Relaxed surfaces of Zr6ON2 (Pnnm)

Miller indices refer to the conventional cell with roughly a = 5.2 Å, b = 5.7 Å, c = 9.9 Å. A slab's termination, or an adsorbate's site, needn't be the most stable one. Unless it was free, the lattice is the bulk crystal's, which may come from another functional.

A (113) slab with H added as an adsorbate (HN32O16Zr96), relaxed in RPBE with the first 75 atoms held:
145
Lattice="15.4898 0 0 2.8738 15.244 0 0 0 25.0707" pbc="T T F"
O 14.868 12.378 6.571
N 5.1 14.965 7.081
N 12.846 14.982 7.135
Zr 3.751 1.038 7.332
O 3.855 3.26 7.343
O 11.595 3.266 7.348
N 5.923 0.72 7.403
N 13.663 0.686 7.388
Zr 11.488 1.06 7.358
Zr 1.619 3.577 7.434
N 1.766 5.733 7.402
N 9.507 5.739 7.419
Zr 7.278 6.033 7.448
Zr 15.028 6.027 7.438
Zr 5.129 8.526 7.433
Zr 12.854 8.507 7.435
Zr 16.364 13.618 7.412
Zr 9.358 3.584 7.455
Zr 2.989 11.099 7.483
Zr 10.642 11.108 7.476
Zr 8.656 13.67 7.501
Zr 0.391 0.456 7.722
Zr 15.338 10.652 7.717
Zr 8.124 0.474 7.754
Zr 6.097 2.964 7.808
Zr 13.839 2.967 7.801
Zr 4.041 5.564 7.803
Zr 11.782 5.564 7.805
Zr 2.029 7.939 7.784
Zr 9.75 7.937 7.803
Zr 7.589 10.592 7.826
Zr 13.228 13.04 7.75
Zr 5.457 13.066 7.811
N 5.636 6.862 8.78
N 13.379 6.855 8.771
O 3.531 9.384 8.782
O 11.261 9.382 8.769
N 9.145 11.893 8.819
N 16.892 11.895 8.771
Zr 5.77 0.576 9.829
Zr 13.521 0.581 9.806
Zr 3.68 3.13 9.837
Zr 1.609 5.638 9.822
Zr 9.349 5.641 9.84
Zr 14.931 8.147 9.813
Zr 7.187 8.155 9.827
Zr 12.867 10.717 9.834
Zr 2.991 13.229 9.806
Zr 10.719 13.223 9.84
Zr 11.422 3.13 9.854
Zr 5.109 10.722 9.891
O 0.335 0.317 9.977
O 8.081 0.309 10.005
N 5.98 2.844 9.996
N 13.726 2.843 9.984
N 13.014 13.033 10.031
N 5.284 13.015 10.077
Zr 0.545 2.622 10.231
Zr 8.289 2.625 10.249
Zr 6.184 5.122 10.187
Zr 13.929 5.125 10.181
Zr 4.09 7.682 10.234
Zr 11.835 7.68 10.237
Zr 7.591 12.709 10.244
Zr 15.338 12.72 10.236
Zr 2.611 0.02 10.273
Zr 10.352 0.029 10.298
Zr 1.947 10.225 10.275
Zr 9.707 10.217 10.291
N 2.103 3.939 11.278
N 9.841 3.931 11.299
O 7.74 6.452 11.296
O 15.494 6.46 11.275
N 5.642 8.973 11.293
N 13.394 8.981 11.272
Zr 0.155 0.203 12.325
Zr 7.897 0.193 12.334
Zr 5.799 2.689 12.296
Zr 13.527 2.694 12.28
Zr 3.656 5.228 12.335
Zr 11.401 5.23 12.332
Zr 7.2 10.291 12.342
Zr 14.942 10.282 12.329
Zr 5.134 12.893 12.299
Zr 12.881 12.885 12.27
Zr 1.564 7.786 12.372
Zr 9.306 7.788 12.387
N 5.334 15.141 12.494
N 13.093 15.126 12.539
N 9.509 10.071 12.588
N 17.258 10.073 12.588
O 7.409 12.596 12.594
O 15.153 12.599 12.563
Zr 2.637 2.19 12.679
Zr 10.368 2.196 12.737
Zr 16.045 4.752 12.735
Zr 6.135 7.272 12.749
Zr 13.89 7.275 12.739
Zr 4.067 9.776 12.732
Zr 11.811 9.785 12.715
Zr 17.461 12.338 12.739
Zr 15.387 14.935 12.732
Zr 8.304 4.765 12.757
Zr 9.712 12.334 12.764
Zr 7.628 14.927 12.762
N 6.343 1.018 13.798
N 14.093 1.021 13.751
O 4.217 3.527 13.788
O 11.973 3.531 13.801
N 2.104 6.038 13.791
N 9.854 6.055 13.796
Zr 15.648 2.323 14.743
Zr 5.718 4.976 14.788
Zr 13.492 4.983 14.763
Zr 3.703 7.346 14.76
Zr 11.449 7.346 14.756
Zr 9.393 9.949 14.77
Zr 17.106 9.939 14.767
Zr 7.353 12.459 14.849
Zr 15.102 12.456 14.814
Zr 5.164 15.092 14.76
Zr 12.882 15.119 14.823
Zr 7.897 2.261 14.854
Zr 4.757 1.812 15.088
Zr 12.591 1.804 15.093
Zr 2.627 4.383 15.14
Zr 10.38 4.409 15.137
Zr 8.206 6.891 15.129
Zr 15.975 6.879 15.121
N 13.714 7.162 15.147
Zr 6.126 9.337 15.135
Zr 17.451 14.491 15.066
N 5.977 7.182 15.171
Zr 13.855 9.319 15.154
O 3.881 9.663 15.203
O 11.642 9.656 15.206
Zr 3.987 11.876 15.239
Zr 11.749 11.864 15.216
N 9.571 12.229 15.185
N 17.304 12.189 15.153
Zr 9.743 14.541 15.158
N 5.515 13.19 15.488
N 13.262 13.184 15.46
H 15.744 8.836 15.927
O 8.366 0.539 15.999

A (113) slab with H added as an adsorbate (HN32O16Zr96), relaxed in RPBE with the first 75 atoms held:
145
Lattice="15.4898 0 0 2.8738 15.244 0 0 0 25.0707" pbc="T T F"
O 14.868 12.378 6.571
N 5.1 14.965 7.081
N 12.846 14.982 7.135
Zr 3.751 1.038 7.332
O 3.855 3.26 7.343
O 11.595 3.266 7.348
N 5.923 0.72 7.403
N 13.663 0.686 7.388
Zr 11.488 1.06 7.358
Zr 1.619 3.577 7.434
N 1.766 5.733 7.402
N 9.507 5.739 7.419
Zr 7.278 6.033 7.448
Zr 15.028 6.027 7.438
Zr 5.129 8.526 7.433
Zr 12.854 8.507 7.435
Zr 16.364 13.618 7.412
Zr 9.358 3.584 7.455
Zr 2.989 11.099 7.483
Zr 10.642 11.108 7.476
Zr 8.656 13.67 7.501
Zr 0.391 0.456 7.722
Zr 15.338 10.652 7.717
Zr 8.124 0.474 7.754
Zr 6.097 2.964 7.808
Zr 13.839 2.967 7.801
Zr 4.041 5.564 7.803
Zr 11.782 5.564 7.805
Zr 2.029 7.939 7.784
Zr 9.75 7.937 7.803
Zr 7.589 10.592 7.826
Zr 13.228 13.04 7.75
Zr 5.457 13.066 7.811
N 5.636 6.862 8.78
N 13.379 6.855 8.771
O 3.531 9.384 8.782
O 11.261 9.382 8.769
N 9.145 11.893 8.819
N 16.892 11.895 8.771
Zr 5.77 0.576 9.829
Zr 13.521 0.581 9.806
Zr 3.68 3.13 9.837
Zr 1.609 5.638 9.822
Zr 9.349 5.641 9.84
Zr 14.931 8.147 9.813
Zr 7.187 8.155 9.827
Zr 12.867 10.717 9.834
Zr 2.991 13.229 9.806
Zr 10.719 13.223 9.84
Zr 11.422 3.13 9.854
Zr 5.109 10.722 9.891
O 0.335 0.317 9.977
O 8.081 0.309 10.005
N 5.98 2.844 9.996
N 13.726 2.843 9.984
N 13.014 13.033 10.031
N 5.284 13.015 10.077
Zr 0.545 2.622 10.231
Zr 8.289 2.625 10.249
Zr 6.184 5.122 10.187
Zr 13.929 5.125 10.181
Zr 4.09 7.682 10.234
Zr 11.835 7.68 10.237
Zr 7.591 12.709 10.244
Zr 15.338 12.72 10.236
Zr 2.611 0.02 10.273
Zr 10.352 0.029 10.298
Zr 1.947 10.225 10.275
Zr 9.707 10.217 10.291
N 2.103 3.939 11.278
N 9.841 3.931 11.299
O 7.74 6.452 11.296
O 15.494 6.46 11.275
N 5.642 8.973 11.293
N 13.394 8.981 11.272
Zr 0.154 0.196 12.334
Zr 7.896 0.192 12.335
Zr 5.797 2.687 12.297
Zr 13.532 2.701 12.274
Zr 3.652 5.229 12.339
Zr 11.4 5.232 12.334
Zr 7.202 10.288 12.34
Zr 14.945 10.287 12.32
Zr 5.139 12.887 12.292
Zr 12.881 12.884 12.273
Zr 1.56 7.797 12.384
Zr 9.307 7.785 12.388
N 5.336 15.14 12.491
N 13.094 15.125 12.536
N 9.51 10.067 12.588
N 17.254 10.074 12.577
O 7.415 12.594 12.594
O 15.159 12.61 12.561
Zr 2.63 2.189 12.686
Zr 10.363 2.195 12.733
Zr 16.049 4.759 12.744
Zr 6.136 7.273 12.749
Zr 13.885 7.27 12.731
Zr 4.065 9.782 12.733
Zr 11.814 9.782 12.716
Zr 17.465 12.335 12.734
Zr 15.392 14.941 12.739
Zr 8.301 4.764 12.759
Zr 9.715 12.332 12.764
Zr 7.629 14.926 12.764
N 14.091 1.026 13.716
N 6.343 1.017 13.8
O 4.209 3.526 13.792
O 11.97 3.521 13.806
N 2.105 6.051 13.791
N 9.856 6.053 13.803
Zr 15.637 2.288 14.764
Zr 5.712 4.974 14.787
Zr 13.489 4.979 14.769
Zr 3.701 7.349 14.765
Zr 11.454 7.346 14.769
Zr 9.397 9.944 14.771
Zr 17.139 9.958 14.765
Zr 7.358 12.458 14.85
Zr 15.115 12.454 14.807
Zr 5.168 15.074 14.755
Zr 12.889 15.121 14.82
Zr 7.895 2.261 14.854
Zr 4.754 1.812 15.089
Zr 12.619 1.814 15.101
Zr 2.604 4.379 15.143
Zr 10.383 4.404 15.138
Zr 8.206 6.885 15.132
Zr 15.96 6.88 15.123
Zr 6.123 9.335 15.138
Zr 13.881 9.324 15.114
Zr 17.434 14.512 15.119
N 5.978 7.18 15.169
N 13.728 7.173 15.155
O 11.643 9.648 15.22
O 3.893 9.667 15.228
Zr 3.993 11.89 15.24
Zr 11.749 11.853 15.212
N 9.576 12.226 15.182
N 17.314 12.214 15.157
Zr 9.744 14.54 15.157
N 13.266 13.175 15.438
N 5.528 13.188 15.516
O 8.373 0.534 15.994
H 14.286 1.094 16.237

A (113) slab with H added as an adsorbate (HN32O16Zr96), relaxed in RPBE with the first 75 atoms held:
145
Lattice="15.4898 0 0 2.8738 15.244 0 0 0 25.0707" pbc="T T F"
O 14.868 12.378 6.571
N 5.1 14.965 7.081
N 12.846 14.982 7.135
Zr 3.751 1.038 7.332
O 3.855 3.26 7.343
O 11.595 3.266 7.348
N 5.923 0.72 7.403
N 13.663 0.686 7.388
Zr 11.488 1.06 7.358
Zr 1.619 3.577 7.434
N 1.766 5.733 7.402
N 9.507 5.739 7.419
Zr 7.278 6.033 7.448
Zr 15.028 6.027 7.438
Zr 5.129 8.526 7.433
Zr 12.854 8.507 7.435
Zr 16.364 13.618 7.412
Zr 9.358 3.584 7.455
Zr 2.989 11.099 7.483
Zr 10.642 11.108 7.476
Zr 8.656 13.67 7.501
Zr 0.391 0.456 7.722
Zr 15.338 10.652 7.717
Zr 8.124 0.474 7.754
Zr 6.097 2.964 7.808
Zr 13.839 2.967 7.801
Zr 4.041 5.564 7.803
Zr 11.782 5.564 7.805
Zr 2.029 7.939 7.784
Zr 9.75 7.937 7.803
Zr 7.589 10.592 7.826
Zr 13.228 13.04 7.75
Zr 5.457 13.066 7.811
N 5.636 6.862 8.78
N 13.379 6.855 8.771
O 3.531 9.384 8.782
O 11.261 9.382 8.769
N 9.145 11.893 8.819
N 16.892 11.895 8.771
Zr 5.77 0.576 9.829
Zr 13.521 0.581 9.806
Zr 3.68 3.13 9.837
Zr 1.609 5.638 9.822
Zr 9.349 5.641 9.84
Zr 14.931 8.147 9.813
Zr 7.187 8.155 9.827
Zr 12.867 10.717 9.834
Zr 2.991 13.229 9.806
Zr 10.719 13.223 9.84
Zr 11.422 3.13 9.854
Zr 5.109 10.722 9.891
O 0.335 0.317 9.977
O 8.081 0.309 10.005
N 5.98 2.844 9.996
N 13.726 2.843 9.984
N 13.014 13.033 10.031
N 5.284 13.015 10.077
Zr 0.545 2.622 10.231
Zr 8.289 2.625 10.249
Zr 6.184 5.122 10.187
Zr 13.929 5.125 10.181
Zr 4.09 7.682 10.234
Zr 11.835 7.68 10.237
Zr 7.591 12.709 10.244
Zr 15.338 12.72 10.236
Zr 2.611 0.02 10.273
Zr 10.352 0.029 10.298
Zr 1.947 10.225 10.275
Zr 9.707 10.217 10.291
N 2.103 3.939 11.278
N 9.841 3.931 11.299
O 7.74 6.452 11.296
O 15.494 6.46 11.275
N 5.642 8.973 11.293
N 13.394 8.981 11.272
Zr 0.153 0.2 12.329
Zr 7.898 0.18 12.334
Zr 5.804 2.694 12.3
Zr 13.527 2.694 12.278
Zr 3.657 5.244 12.334
Zr 11.401 5.232 12.333
Zr 7.202 10.288 12.339
Zr 14.944 10.286 12.321
Zr 5.132 12.892 12.295
Zr 12.882 12.88 12.272
Zr 1.557 7.794 12.384
Zr 9.303 7.785 12.392
N 5.334 15.14 12.497
N 13.094 15.121 12.537
N 9.507 10.068 12.588
N 17.252 10.069 12.574
O 7.411 12.594 12.594
O 15.154 12.601 12.567
Zr 2.634 2.188 12.684
Zr 10.365 2.194 12.738
Zr 16.047 4.756 12.739
Zr 6.131 7.269 12.746
Zr 13.884 7.269 12.731
Zr 4.064 9.782 12.735
Zr 11.809 9.78 12.716
Zr 17.465 12.336 12.742
Zr 15.389 14.931 12.731
Zr 8.307 4.771 12.759
Zr 9.716 12.332 12.764
Zr 7.628 14.925 12.764
O 4.212 3.537 13.747
N 6.334 1.018 13.806
N 14.087 1.017 13.754
O 11.971 3.529 13.798
N 2.1 6.047 13.798
N 9.853 6.056 13.801
Zr 15.64 2.32 14.741
Zr 7.916 2.252 14.84
Zr 5.685 4.977 14.846
Zr 13.482 4.973 14.766
Zr 11.45 7.345 14.767
Zr 3.696 7.358 14.764
Zr 9.39 9.943 14.77
Zr 17.135 9.95 14.76
Zr 15.106 12.435 14.819
Zr 7.351 12.453 14.847
Zr 5.165 15.091 14.761
Zr 12.887 15.113 14.816
Zr 12.588 1.803 15.095
Zr 4.759 1.853 15.095
Zr 2.628 4.376 15.138
Zr 10.379 4.404 15.138
Zr 8.199 6.875 15.14
Zr 15.955 6.874 15.125
Zr 6.129 9.334 15.134
Zr 13.874 9.325 15.116
Zr 17.448 14.486 15.074
N 5.972 7.172 15.172
N 13.727 7.17 15.154
O 11.636 9.641 15.221
O 3.887 9.652 15.228
Zr 11.742 11.845 15.213
Zr 3.991 11.875 15.235
N 9.569 12.228 15.184
N 17.308 12.192 15.168
Zr 9.724 14.548 15.155
N 13.255 13.17 15.434
N 5.517 13.193 15.492
O 8.367 0.528 15.989
H 4.433 3.697 16.202

A (113) slab with OH added as an adsorbate (HN32O17Zr96), relaxed in RPBE with the first 75 atoms held:
146
Lattice="15.4898 0 0 2.8738 15.244 0 0 0 25.0707" pbc="T T F"
O 14.868 12.378 6.571
N 5.1 14.965 7.081
N 12.846 14.982 7.135
Zr 3.751 1.038 7.332
O 3.855 3.26 7.343
O 11.595 3.266 7.348
N 5.923 0.72 7.403
N 13.663 0.686 7.388
Zr 11.488 1.06 7.358
Zr 1.619 3.577 7.434
N 1.766 5.733 7.402
N 9.507 5.739 7.419
Zr 7.278 6.033 7.448
Zr 15.028 6.027 7.438
Zr 5.129 8.526 7.433
Zr 12.854 8.507 7.435
Zr 16.364 13.618 7.412
Zr 9.358 3.584 7.455
Zr 2.989 11.099 7.483
Zr 10.642 11.108 7.476
Zr 8.656 13.67 7.501
Zr 0.391 0.456 7.722
Zr 15.338 10.652 7.717
Zr 8.124 0.474 7.754
Zr 6.097 2.964 7.808
Zr 13.839 2.967 7.801
Zr 4.041 5.564 7.803
Zr 11.782 5.564 7.805
Zr 2.029 7.939 7.784
Zr 9.75 7.937 7.803
Zr 7.589 10.592 7.826
Zr 13.228 13.04 7.75
Zr 5.457 13.066 7.811
N 5.636 6.862 8.78
N 13.379 6.855 8.771
O 3.531 9.384 8.782
O 11.261 9.382 8.769
N 9.145 11.893 8.819
N 16.892 11.895 8.771
Zr 5.77 0.576 9.829
Zr 13.521 0.581 9.806
Zr 3.68 3.13 9.837
Zr 1.609 5.638 9.822
Zr 9.349 5.641 9.84
Zr 14.931 8.147 9.813
Zr 7.187 8.155 9.827
Zr 12.867 10.717 9.834
Zr 2.991 13.229 9.806
Zr 10.719 13.223 9.84
Zr 11.422 3.13 9.854
Zr 5.109 10.722 9.891
O 0.335 0.317 9.977
O 8.081 0.309 10.005
N 5.98 2.844 9.996
N 13.726 2.843 9.984
N 13.014 13.033 10.031
N 5.284 13.015 10.077
Zr 0.545 2.622 10.231
Zr 8.289 2.625 10.249
Zr 6.184 5.122 10.187
Zr 13.929 5.125 10.181
Zr 4.09 7.682 10.234
Zr 11.835 7.68 10.237
Zr 7.591 12.709 10.244
Zr 15.338 12.72 10.236
Zr 2.611 0.02 10.273
Zr 10.352 0.029 10.298
Zr 1.947 10.225 10.275
Zr 9.707 10.217 10.291
N 2.103 3.939 11.278
N 9.841 3.931 11.299
O 7.74 6.452 11.296
O 15.494 6.46 11.275
N 5.642 8.973 11.293
N 13.394 8.981 11.272
Zr 0.155 0.188 12.324
Zr 7.896 0.191 12.332
Zr 5.797 2.687 12.293
Zr 13.536 2.694 12.288
Zr 3.654 5.227 12.338
Zr 11.403 5.241 12.337
Zr 7.197 10.289 12.342
Zr 14.946 10.285 12.32
Zr 5.135 12.889 12.296
Zr 12.882 12.881 12.269
Zr 1.56 7.789 12.385
Zr 9.301 7.794 12.392
N 5.334 15.136 12.49
N 13.093 15.123 12.54
N 9.505 10.074 12.587
N 17.253 10.066 12.575
O 7.414 12.594 12.591
O 15.15 12.601 12.568
Zr 2.632 2.188 12.678
Zr 10.373 2.193 12.748
Zr 16.045 4.76 12.748
Zr 6.134 7.271 12.748
Zr 13.882 7.266 12.727
Zr 4.063 9.78 12.735
Zr 11.808 9.783 12.713
Zr 17.463 12.333 12.745
Zr 15.387 14.927 12.729
Zr 8.305 4.766 12.75
Zr 9.713 12.335 12.762
Zr 7.63 14.926 12.765
N 6.346 1.016 13.799
N 14.084 0.998 13.753
O 4.21 3.525 13.789
O 11.973 3.542 13.814
N 2.102 6.048 13.793
N 9.845 6.064 13.793
Zr 15.664 2.291 14.718
Zr 7.895 2.265 14.841
Zr 5.711 4.968 14.785
Zr 13.469 4.987 14.808
Zr 3.699 7.34 14.77
Zr 11.437 7.356 14.758
Zr 17.133 9.944 14.763
Zr 9.394 9.955 14.771
Zr 15.108 12.432 14.822
Zr 7.353 12.462 14.848
Zr 5.158 15.091 14.752
Zr 12.887 15.105 14.82
Zr 4.755 1.808 15.083
Zr 12.593 1.808 15.124
Zr 2.607 4.379 15.136
Zr 8.203 6.878 15.133
Zr 15.945 6.868 15.126
Zr 6.126 9.33 15.138
Zr 13.874 9.326 15.111
Zr 17.436 14.489 15.078
Zr 10.366 4.422 15.176
N 5.976 7.175 15.172
N 13.715 7.166 15.159
O 11.634 9.643 15.221
O 3.89 9.65 15.226
Zr 3.988 11.871 15.234
Zr 11.749 11.851 15.216
N 9.572 12.232 15.181
N 17.309 12.188 15.175
Zr 9.755 14.537 15.158
N 5.511 13.189 15.482
N 13.263 13.167 15.45
O 8.391 0.561 15.995
O 12.046 3.573 16.431
H 12.207 3.654 17.384

A (113) slab with OH added as an adsorbate (HN32O17Zr96), relaxed in RPBE with the first 75 atoms held:
146
Lattice="15.4898 0 0 2.8738 15.244 0 0 0 25.0707" pbc="T T F"
O 14.868 12.378 6.571
N 5.1 14.965 7.081
N 12.846 14.982 7.135
Zr 3.751 1.038 7.332
O 3.855 3.26 7.343
O 11.595 3.266 7.348
N 5.923 0.72 7.403
N 13.663 0.686 7.388
Zr 11.488 1.06 7.358
Zr 1.619 3.577 7.434
N 1.766 5.733 7.402
N 9.507 5.739 7.419
Zr 7.278 6.033 7.448
Zr 15.028 6.027 7.438
Zr 5.129 8.526 7.433
Zr 12.854 8.507 7.435
Zr 16.364 13.618 7.412
Zr 9.358 3.584 7.455
Zr 2.989 11.099 7.483
Zr 10.642 11.108 7.476
Zr 8.656 13.67 7.501
Zr 0.391 0.456 7.722
Zr 15.338 10.652 7.717
Zr 8.124 0.474 7.754
Zr 6.097 2.964 7.808
Zr 13.839 2.967 7.801
Zr 4.041 5.564 7.803
Zr 11.782 5.564 7.805
Zr 2.029 7.939 7.784
Zr 9.75 7.937 7.803
Zr 7.589 10.592 7.826
Zr 13.228 13.04 7.75
Zr 5.457 13.066 7.811
N 5.636 6.862 8.78
N 13.379 6.855 8.771
O 3.531 9.384 8.782
O 11.261 9.382 8.769
N 9.145 11.893 8.819
N 16.892 11.895 8.771
Zr 5.77 0.576 9.829
Zr 13.521 0.581 9.806
Zr 3.68 3.13 9.837
Zr 1.609 5.638 9.822
Zr 9.349 5.641 9.84
Zr 14.931 8.147 9.813
Zr 7.187 8.155 9.827
Zr 12.867 10.717 9.834
Zr 2.991 13.229 9.806
Zr 10.719 13.223 9.84
Zr 11.422 3.13 9.854
Zr 5.109 10.722 9.891
O 0.335 0.317 9.977
O 8.081 0.309 10.005
N 5.98 2.844 9.996
N 13.726 2.843 9.984
N 13.014 13.033 10.031
N 5.284 13.015 10.077
Zr 0.545 2.622 10.231
Zr 8.289 2.625 10.249
Zr 6.184 5.122 10.187
Zr 13.929 5.125 10.181
Zr 4.09 7.682 10.234
Zr 11.835 7.68 10.237
Zr 7.591 12.709 10.244
Zr 15.338 12.72 10.236
Zr 2.611 0.02 10.273
Zr 10.352 0.029 10.298
Zr 1.947 10.225 10.275
Zr 9.707 10.217 10.291
N 2.103 3.939 11.278
N 9.841 3.931 11.299
O 7.74 6.452 11.296
O 15.494 6.46 11.275
N 5.642 8.973 11.293
N 13.394 8.981 11.272
Zr 0.153 0.204 12.327
Zr 7.895 0.189 12.334
Zr 5.797 2.688 12.295
Zr 13.531 2.692 12.279
Zr 3.655 5.232 12.331
Zr 11.414 5.226 12.328
Zr 7.197 10.297 12.334
Zr 14.948 10.287 12.315
Zr 5.13 12.895 12.303
Zr 12.881 12.882 12.273
Zr 1.561 7.791 12.381
Zr 9.303 7.79 12.404
N 5.332 15.144 12.493
N 13.093 15.12 12.538
N 9.507 10.072 12.578
N 17.253 10.067 12.575
O 7.406 12.601 12.593
O 15.152 12.603 12.563
Zr 2.634 2.192 12.68
Zr 10.368 2.186 12.728
Zr 16.048 4.757 12.74
Zr 6.137 7.279 12.745
Zr 13.885 7.267 12.728
Zr 4.063 9.784 12.732
Zr 11.81 9.775 12.721
Zr 17.461 12.333 12.743
Zr 15.387 14.931 12.729
Zr 8.303 4.761 12.766
Zr 9.711 12.333 12.758
Zr 7.624 14.929 12.762
N 6.336 1.017 13.798
N 14.088 1.018 13.758
O 4.21 3.527 13.788
O 11.967 3.522 13.797
N 9.869 6.047 13.789
N 2.108 6.052 13.787
Zr 15.647 2.32 14.744
Zr 7.905 2.252 14.831
Zr 5.711 4.98 14.773
Zr 13.496 4.966 14.758
Zr 11.456 7.347 14.752
Zr 3.705 7.351 14.762
Zr 9.361 9.944 14.755
Zr 17.132 9.946 14.764
Zr 15.102 12.437 14.814
Zr 7.348 12.462 14.846
Zr 5.161 15.096 14.76
Zr 12.878 15.112 14.82
Zr 4.754 1.816 15.088
Zr 12.582 1.801 15.091
Zr 2.612 4.393 15.134
Zr 15.952 6.88 15.117
Zr 6.132 9.347 15.135
Zr 13.862 9.315 15.11
Zr 17.445 14.484 15.069
Zr 10.402 4.403 15.167
Zr 8.198 6.874 15.203
N 5.989 7.186 15.151
N 13.718 7.159 15.162
O 11.624 9.647 15.237
O 3.886 9.653 15.224
Zr 11.734 11.844 15.208
Zr 3.986 11.875 15.239
N 9.566 12.226 15.178
N 17.304 12.19 15.167
Zr 9.74 14.542 15.156
N 13.251 13.167 15.432
N 5.511 13.194 15.482
O 8.361 0.529 15.999
O 9.847 6.101 16.508
H 9.935 6.169 17.471

A (113) slab with OH added as an adsorbate (HN32O17Zr96), relaxed in RPBE with the first 75 atoms held:
146
Lattice="15.4898 0 0 2.8738 15.244 0 0 0 25.0707" pbc="T T F"
O 14.868 12.378 6.571
N 5.1 14.965 7.081
N 12.846 14.982 7.135
Zr 3.751 1.038 7.332
O 3.855 3.26 7.343
O 11.595 3.266 7.348
N 5.923 0.72 7.403
N 13.663 0.686 7.388
Zr 11.488 1.06 7.358
Zr 1.619 3.577 7.434
N 1.766 5.733 7.402
N 9.507 5.739 7.419
Zr 7.278 6.033 7.448
Zr 15.028 6.027 7.438
Zr 5.129 8.526 7.433
Zr 12.854 8.507 7.435
Zr 16.364 13.618 7.412
Zr 9.358 3.584 7.455
Zr 2.989 11.099 7.483
Zr 10.642 11.108 7.476
Zr 8.656 13.67 7.501
Zr 0.391 0.456 7.722
Zr 15.338 10.652 7.717
Zr 8.124 0.474 7.754
Zr 6.097 2.964 7.808
Zr 13.839 2.967 7.801
Zr 4.041 5.564 7.803
Zr 11.782 5.564 7.805
Zr 2.029 7.939 7.784
Zr 9.75 7.937 7.803
Zr 7.589 10.592 7.826
Zr 13.228 13.04 7.75
Zr 5.457 13.066 7.811
N 5.636 6.862 8.78
N 13.379 6.855 8.771
O 3.531 9.384 8.782
O 11.261 9.382 8.769
N 9.145 11.893 8.819
N 16.892 11.895 8.771
Zr 5.77 0.576 9.829
Zr 13.521 0.581 9.806
Zr 3.68 3.13 9.837
Zr 1.609 5.638 9.822
Zr 9.349 5.641 9.84
Zr 14.931 8.147 9.813
Zr 7.187 8.155 9.827
Zr 12.867 10.717 9.834
Zr 2.991 13.229 9.806
Zr 10.719 13.223 9.84
Zr 11.422 3.13 9.854
Zr 5.109 10.722 9.891
O 0.335 0.317 9.977
O 8.081 0.309 10.005
N 5.98 2.844 9.996
N 13.726 2.843 9.984
N 13.014 13.033 10.031
N 5.284 13.015 10.077
Zr 0.545 2.622 10.231
Zr 8.289 2.625 10.249
Zr 6.184 5.122 10.187
Zr 13.929 5.125 10.181
Zr 4.09 7.682 10.234
Zr 11.835 7.68 10.237
Zr 7.591 12.709 10.244
Zr 15.338 12.72 10.236
Zr 2.611 0.02 10.273
Zr 10.352 0.029 10.298
Zr 1.947 10.225 10.275
Zr 9.707 10.217 10.291
N 2.103 3.939 11.278
N 9.841 3.931 11.299
O 7.74 6.452 11.296
O 15.494 6.46 11.275
N 5.642 8.973 11.293
N 13.394 8.981 11.272
Zr 0.152 0.201 12.324
Zr 7.894 0.189 12.333
Zr 5.802 2.683 12.295
Zr 13.526 2.693 12.279
Zr 3.668 5.225 12.331
Zr 11.399 5.233 12.329
Zr 7.201 10.292 12.334
Zr 14.941 10.293 12.315
Zr 5.131 12.894 12.3
Zr 12.878 12.884 12.271
Zr 1.557 7.791 12.398
Zr 9.306 7.788 12.386
N 5.332 15.14 12.495
N 13.091 15.125 12.538
N 9.508 10.067 12.587
N 17.252 10.072 12.566
O 7.407 12.596 12.595
O 15.15 12.607 12.562
Zr 2.635 2.184 12.67
Zr 10.364 2.195 12.738
Zr 6.135 7.269 12.744
Zr 13.885 7.274 12.727
Zr 4.06 9.777 12.738
Zr 11.812 9.784 12.716
Zr 17.461 12.34 12.737
Zr 15.385 14.934 12.729
Zr 16.046 4.749 12.755
Zr 8.303 4.765 12.756
Zr 9.71 12.33 12.766
Zr 7.624 14.925 12.763
N 6.342 1.015 13.802
N 14.086 1.019 13.751
O 4.212 3.519 13.783
O 11.969 3.528 13.8
N 2.12 6.042 13.777
N 9.855 6.059 13.796
Zr 15.65 2.313 14.735
Zr 17.104 9.95 14.749
Zr 5.728 4.964 14.775
Zr 13.475 4.979 14.757
Zr 3.709 7.343 14.758
Zr 11.453 7.351 14.761
Zr 9.391 9.942 14.769
Zr 15.099 12.443 14.815
Zr 7.346 12.456 14.846
Zr 5.157 15.094 14.765
Zr 12.881 15.117 14.821
Zr 7.897 2.26 14.852
Zr 4.75 1.811 15.086
Zr 12.589 1.805 15.097
Zr 10.376 4.411 15.134
Zr 8.201 6.889 15.126
N 13.738 7.178 15.136
Zr 6.107 9.324 15.131
Zr 13.88 9.339 15.115
Zr 17.444 14.489 15.065
Zr 2.639 4.378 15.164
Zr 15.943 6.865 15.188
N 5.967 7.166 15.175
O 11.635 9.649 15.221
O 3.873 9.652 15.242
Zr 3.979 11.867 15.235
Zr 11.739 11.854 15.217
N 9.562 12.225 15.185
N 17.302 12.193 15.162
Zr 9.734 14.54 15.158
N 13.254 13.176 15.442
N 5.505 13.187 15.481
O 8.363 0.53 15.994
O 2.087 6.087 16.496
H 2.164 6.14 17.461
